Relaxed point defects in Nd2SeS2 (Pnma)

Each is one defect in a periodic cell, named by the atoms that it adds and removes. Nearby atoms may have rearranged, and its site needn't be the most stable one. Unless it was free, the lattice is the bulk crystal's, which may come from another functional.

Nd in place of one S atom (Nd33S31Se16, charge +4, atomic moments summing to 0.6 μB), loosely relaxed in r2SCAN:
80
Lattice="7.6584 -8.1348 0 7.6584 8.1348 0 0 0 15.9125" pbc="T T T"
Nd 5.722 -5.101 0.7
Nd 5.714 -1.009 0.714
Nd 13.38 -1.005 0.699
Nd 5.715 3.039 0.714
S 8.612 -5.085 1.077
S 8.589 -0.987 1.097
S 8.593 3.016 1.095
S 8.609 7.114 1.08
Se 3.898 -3.077 1.734
Se 11.556 -3.029 1.734
Se 3.849 1.016 1.736
Se 11.527 1.015 1.74
Nd 8.721 -3.007 3.207
Nd 1.099 1.014 3.211
Nd 8.724 1.013 3.242
Nd 8.721 5.035 3.208
S 6.557 -5.117 3.506
S 6.479 -0.984 3.472
S 14.214 -0.984 3.506
S 6.479 3.018 3.472
S 10.342 -5.022 4.391
S 2.685 -1.084 4.389
S 10.356 -1.023 4.493
S 10.355 3.053 4.494
Nd 4.892 -3.065 4.608
Nd 12.523 1.018 4.595
Nd 4.893 5.101 4.608
Nd 4.843 1.018 4.688
Se 7.582 -2.785 6.15
Se 7.778 1.018 6.157
Se 7.58 4.818 6.151
Se 8.061 -7.117 6.559
S 4.856 -5.107 6.854
S 12.516 -0.994 6.854
Nd 9.429 -4.671 6.995
Nd 1.768 -1.429 6.994
S 4.598 -0.886 7.01
S 4.598 2.918 7.012
Nd 9.628 -0.954 7.282
Nd 9.627 2.99 7.283
Nd 6.113 1.016 8.53
Nd 5.69 -2.993 8.626
Nd 13.368 1.019 8.629
Nd 5.691 5.025 8.626
S 10.515 -3.016 9.094
S 10.535 1.017 9.076
S 10.513 5.056 9.095
Nd 1.911 1.014 9.35
Se 7.705 -5.024 9.679
Se 7.628 3.11 9.749
Se 7.699 7.059 9.678
Se 7.625 -1.078 9.751
S 4.429 1.011 10.84
Nd 10.42 -0.937 11.272
Nd 10.426 2.968 11.272
S 5.029 -3.128 11.432
S 12.676 1.014 11.417
S 5.026 5.166 11.432
Nd 10.443 -4.739 11.56
Nd 2.784 -1.369 11.567
S 1.188 1.016 12.285
S 8.733 1.018 12.441
S 8.731 -2.905 12.536
S 8.73 4.931 12.536
Nd 6.577 -5.103 12.722
Nd 6.565 -1.041 12.678
Nd 14.241 -1 12.722
Nd 6.556 3.076 12.675
Se 3.801 -1.039 14.217
Se 11.446 -0.996 14.18
Se 11.438 3.026 14.186
Se 3.795 3.069 14.219
S 6.759 -7.12 14.797
S 6.688 -3.049 14.848
S 6.636 1.016 14.769
S 6.686 5.076 14.848
Nd 1.946 1.012 15.234
Nd 9.572 1.01 15.206
Nd 9.584 -3.006 15.292
Nd 9.583 5.044 15.292

Nd in place of one Se atom (Nd33S32Se15, charge +3, atomic moments summing to 1.1 μB), loosely relaxed in r2SCAN:
80
Lattice="7.6584 -8.1348 0 7.6584 8.1348 0 0 0 15.9125" pbc="T T T"
Nd 5.677 -5.079 0.657
Nd 5.728 -1.042 0.689
Nd 13.341 -1.026 0.666
Nd 5.727 3.067 0.688
S 8.595 -5.008 1.008
S 8.592 7.028 1.011
S 8.588 -1.035 1.12
S 8.587 3.057 1.119
Se 11.446 1.011 1.65
Se 3.906 1.012 1.707
Se 3.894 -3.056 1.824
Se 11.558 -3.049 1.837
Nd 1.14 1.01 2.842
Nd 8.586 1.011 3.246
Nd 8.742 -3.125 3.274
Nd 8.743 5.145 3.276
S 6.484 -1.051 3.499
S 6.481 3.086 3.496
S 6.545 -5.277 3.552
S 14.224 -0.787 3.581
Nd 12.106 1.014 4.446
S 10.254 -1.102 4.523
S 10.25 3.121 4.509
S 10.078 -5.35 4.642
S 2.459 -0.784 4.623
Nd 4.968 -3.129 4.67
Nd 4.814 1.018 4.674
Nd 4.997 5.187 4.68
Nd 7.317 -6.983 5.815
Se 7.771 -3.24 6.235
Se 7.723 1.01 6.213
Se 7.786 5.226 6.236
S 4.894 -1.093 6.828
S 12.658 -0.77 6.785
S 12.618 2.828 6.788
S 4.9 3.127 6.82
Nd 9.531 -1.002 7.291
Nd 9.533 3.029 7.284
Nd 9.823 -4.984 7.442
Nd 2.143 -1.122 7.426
Nd 5.859 -3.113 8.637
Nd 5.838 1.015 8.636
Nd 5.873 5.147 8.636
Nd 13.271 1.019 8.904
S 2.978 -3.152 9.047
S 10.65 -2.94 9.049
S 2.97 1.013 9.048
S 10.458 1.011 9.104
Se 7.676 -5.175 9.618
Se 7.678 7.208 9.622
Se 7.619 -1.053 9.679
Se 7.62 3.078 9.684
Nd 10.472 -5.087 11.292
Nd 2.809 -1.022 11.289
Nd 10.401 -1.015 11.294
Nd 10.402 3.039 11.29
S 5.012 -3.086 11.413
S 4.999 1.012 11.423
S 5.014 5.112 11.415
S 12.585 1.014 11.564
S 8.798 -3.073 12.42
S 1.157 1.015 12.418
S 8.8 5.101 12.423
S 8.775 1.015 12.455
Nd 6.58 -1.021 12.645
Nd 6.581 3.051 12.646
Nd 6.601 -5.075 12.673
Nd 14.26 -1.03 12.675
Se 3.782 -1.053 14.163
Se 11.438 -1.01 14.197
Se 11.432 3.032 14.194
Se 3.779 3.079 14.164
S 6.732 -7.123 14.848
S 6.692 -3.054 14.803
S 6.673 1.012 14.826
S 6.691 5.079 14.805
Nd 1.979 1.011 15.134
Nd 9.581 -3.018 15.195
Nd 9.537 1.011 15.23
Nd 9.584 5.043 15.196

Nd in place of one Se atom (Nd33S32Se15, charge +5), loosely relaxed in r2SCAN:
80
Lattice="7.6584 -8.1348 0 7.6584 8.1348 0 0 0 15.9125" pbc="T T T"
Nd 13.312 -0.974 0.638
Nd 5.669 -5.018 0.671
Nd 5.71 -0.985 0.678
Nd 5.688 3.093 0.663
S 8.583 -4.976 0.993
S 8.577 -0.973 1.099
S 8.573 3.109 1.103
S 8.568 7.136 1.08
Se 11.504 -3.002 1.746
Se 3.861 1.039 1.739
Se 11.448 1.07 1.685
Se 3.856 -2.979 1.852
Nd 1.145 1.165 2.915
Nd 8.711 -3.004 3.211
Nd 8.624 1.044 3.237
Nd 8.742 5.098 3.182
S 6.561 -5.24 3.519
S 6.476 -1.003 3.481
S 6.476 3.109 3.464
S 14.115 -0.889 3.551
S 10.259 -5.096 4.512
S 10.245 -1.004 4.483
Nd 12.191 1.108 4.461
S 10.292 3.177 4.522
Nd 4.74 5.011 4.575
Nd 5.054 -3.159 4.66
Nd 4.869 1.059 4.664
S 2.285 -0.598 4.809
Nd 7.327 7.613 6.092
Se 7.778 -3.194 6.21
Se 7.727 1.065 6.205
Se 7.796 4.974 6.213
S 5.066 -1.111 6.785
S 12.422 -0.927 6.832
S 12.595 2.836 6.812
S 4.837 3.085 6.829
Nd 9.451 -1.034 7.267
Nd 9.646 2.928 7.337
Nd 9.713 -5.026 7.365
Nd 2.508 -1.255 7.541
Nd 5.924 -3.129 8.677
Nd 5.872 1.023 8.656
Nd 5.753 5.05 8.677
Nd 13.205 1.072 8.912
S 10.557 -3.05 9.038
S 2.973 0.967 9.012
S 10.428 0.95 9.138
S 10.696 4.873 9.136
Se 7.656 7.268 9.195
Se 7.666 -5.212 9.645
Se 7.621 -1.041 9.703
Se 7.632 3.102 9.693
Nd 10.427 -5.09 11.283
Nd 10.385 -1.032 11.293
S 5.028 -3.048 11.445
Nd 2.848 -1.023 11.356
S 4.985 1.045 11.415
Nd 10.389 3.029 11.367
S 5.002 5.161 11.411
S 12.581 1.033 11.561
S 8.78 -3.069 12.422
S 1.116 0.97 12.381
S 8.76 5.163 12.4
S 8.763 1.016 12.464
Nd 6.561 3.074 12.648
Nd 6.588 -5.045 12.683
Nd 6.585 -0.989 12.665
Nd 14.217 -0.995 12.745
Se 3.756 3.1 14.146
Se 3.775 -1 14.185
Se 11.424 -0.962 14.194
Se 11.409 3.092 14.216
S 6.701 -7.066 14.847
S 6.676 -3.005 14.816
S 6.662 1.062 14.828
S 6.679 5.124 14.823
Nd 1.944 1.057 15.129
Nd 9.571 -2.981 15.177
Nd 9.533 1.062 15.225
Nd 9.567 5.117 15.196

Nd in place of one Se atom (Nd33S32Se15, charge +4, atomic moments summing to 0.6 μB), loosely relaxed in r2SCAN:
80
Lattice="7.6584 -8.1348 0 7.6584 8.1348 0 0 0 15.9125" pbc="T T T"
Nd 5.686 -5.129 0.651
Nd 5.736 -1.059 0.665
Nd 13.351 -1.063 0.679
Nd 5.735 3.018 0.677
S 8.599 7.008 0.982
S 8.594 -5.104 1.054
S 8.6 -1.082 1.114
S 8.596 3.012 1.102
Se 3.895 0.982 1.704
Se 11.475 0.976 1.68
Se 3.896 -3.089 1.752
Se 11.554 -3.106 1.852
Nd 1.19 0.885 2.888
Nd 8.74 -3.106 3.235
Nd 8.664 0.986 3.245
Nd 8.744 5.058 3.222
S 6.505 -5.208 3.543
S 6.503 -1.047 3.476
S 6.497 3.06 3.48
S 14.266 -0.827 3.551
S 10.302 -1.143 4.54
S 2.63 -1.006 4.527
Nd 12.225 1.002 4.504
S 10.262 3.067 4.498
Nd 4.848 -3.013 4.624
Nd 4.864 1.008 4.67
Nd 5.062 5.22 4.683
S 9.985 -5.491 4.753
Nd 7.347 -5.986 6.092
Se 7.782 -3.127 6.229
Se 7.728 0.989 6.2
Se 7.792 5.202 6.217
S 4.87 -1.053 6.83
S 12.621 -0.772 6.829
S 5.003 3.166 6.785
S 12.451 2.932 6.854
Nd 9.596 -0.931 7.309
Nd 9.485 3.047 7.279
Nd 2.105 -1.133 7.371
Nd 10.024 -4.814 7.501
Nd 5.788 -3.059 8.646
Nd 5.84 1.025 8.623
Nd 5.898 5.161 8.65
S 2.92 -3.085 9.05
Nd 13.179 0.974 8.954
S 2.94 1.058 8.976
S 10.695 -2.828 9.122
S 10.407 1.058 9.146
Se 7.643 -5.238 9.313
Se 7.67 7.238 9.619
Se 7.61 -1.052 9.685
Se 7.613 3.074 9.699
Nd 10.483 -5.085 11.315
Nd 2.771 -1.017 11.254
Nd 10.382 -1.002 11.346
Nd 10.375 3.048 11.3
S 4.997 -3.133 11.401
S 4.976 0.997 11.389
S 5.024 5.078 11.435
S 12.568 0.99 11.593
S 8.774 -3.116 12.398
S 1.125 1.039 12.377
S 8.786 5.101 12.416
S 8.76 1.006 12.462
Nd 6.556 -1.043 12.633
Nd 6.58 -5.103 12.71
Nd 14.25 -1.064 12.685
Nd 6.581 3.026 12.66
Se 3.773 -1.071 14.138
Se 11.42 -1.059 14.218
Se 3.78 3.037 14.171
Se 11.44 2.996 14.191
S 6.69 -3.091 14.806
S 6.675 0.971 14.817
S 14.372 0.969 14.83
S 6.693 5.04 14.817
Nd 1.956 0.975 15.117
Nd 9.57 -3.079 15.206
Nd 9.545 0.973 15.233
Nd 9.592 5.01 15.181

Nd in place of one Se atom (Nd33S32Se15, charge +2, atomic moments summing to 0.6 μB), loosely relaxed in r2SCAN:
80
Lattice="7.6584 -8.1348 0 7.6584 8.1348 0 0 0 15.9125" pbc="T T T"
Nd 5.691 -5.088 0.669
Nd 5.741 -1.034 0.692
Nd 13.353 -1.015 0.672
Nd 5.74 3.061 0.689
S 8.596 -5.027 1.018
S 8.594 7.048 1.022
S 8.596 -1.033 1.115
S 8.595 3.061 1.117
Se 11.454 1.012 1.643
Se 3.909 1.013 1.705
Se 3.903 -3.061 1.809
Se 11.564 -3.044 1.812
Nd 1.157 1.012 2.886
Nd 8.719 -3.126 3.28
Nd 8.592 1.01 3.253
Nd 8.718 5.146 3.285
S 6.485 -1.055 3.499
S 6.482 3.09 3.497
S 6.545 -5.288 3.577
S 14.214 -0.798 3.586
Nd 12.078 1.016 4.447
S 10.242 -1.105 4.51
S 10.243 3.133 4.503
S 10.167 -5.271 4.601
S 2.513 -0.826 4.598
Nd 4.941 -3.122 4.661
Nd 4.848 1.021 4.671
Nd 4.945 5.17 4.668
Nd 7.268 -7.063 5.841
Se 7.771 -3.232 6.24
Se 7.736 1.016 6.216
Se 7.778 5.244 6.242
S 4.898 -1.078 6.835
S 12.621 -0.783 6.783
S 12.601 2.829 6.788
S 4.904 3.11 6.833
Nd 9.538 -1.01 7.289
Nd 9.539 3.041 7.287
Nd 9.816 -5.006 7.412
Nd 2.146 -1.098 7.409
Nd 5.847 -3.117 8.631
Nd 5.838 1.018 8.642
Nd 5.855 5.153 8.633
Nd 13.26 1.017 8.911
S 2.968 -3.128 9.054
S 10.635 -2.965 9.051
S 2.971 1.017 9.066
S 10.453 1.015 9.108
Se 7.667 -5.175 9.614
Se 7.667 7.207 9.62
Se 7.616 -1.058 9.681
Se 7.616 3.085 9.684
Nd 10.476 -5.087 11.278
Nd 2.82 -1.025 11.279
Nd 10.404 -1.025 11.289
Nd 10.407 3.045 11.29
S 5.014 -3.088 11.413
S 5.01 1.011 11.427
S 5.013 5.11 11.415
S 12.583 1.015 11.57
S 8.8 -3.072 12.424
S 1.159 1.014 12.413
S 8.777 1.017 12.449
S 8.802 5.109 12.427
Nd 6.587 -1.022 12.644
Nd 6.587 3.056 12.643
Nd 6.609 -5.073 12.671
Nd 14.263 -1.028 12.671
Se 3.783 -1.052 14.164
Se 11.434 -1.013 14.198
Se 11.432 3.041 14.197
Se 3.779 3.076 14.164
S 6.733 -7.123 14.837
S 6.694 -3.059 14.807
S 6.68 1.012 14.821
S 6.695 5.083 14.808
Nd 1.975 1.01 15.139
Nd 9.58 -3.026 15.205
Nd 9.536 1.015 15.226
Nd 9.582 5.049 15.204
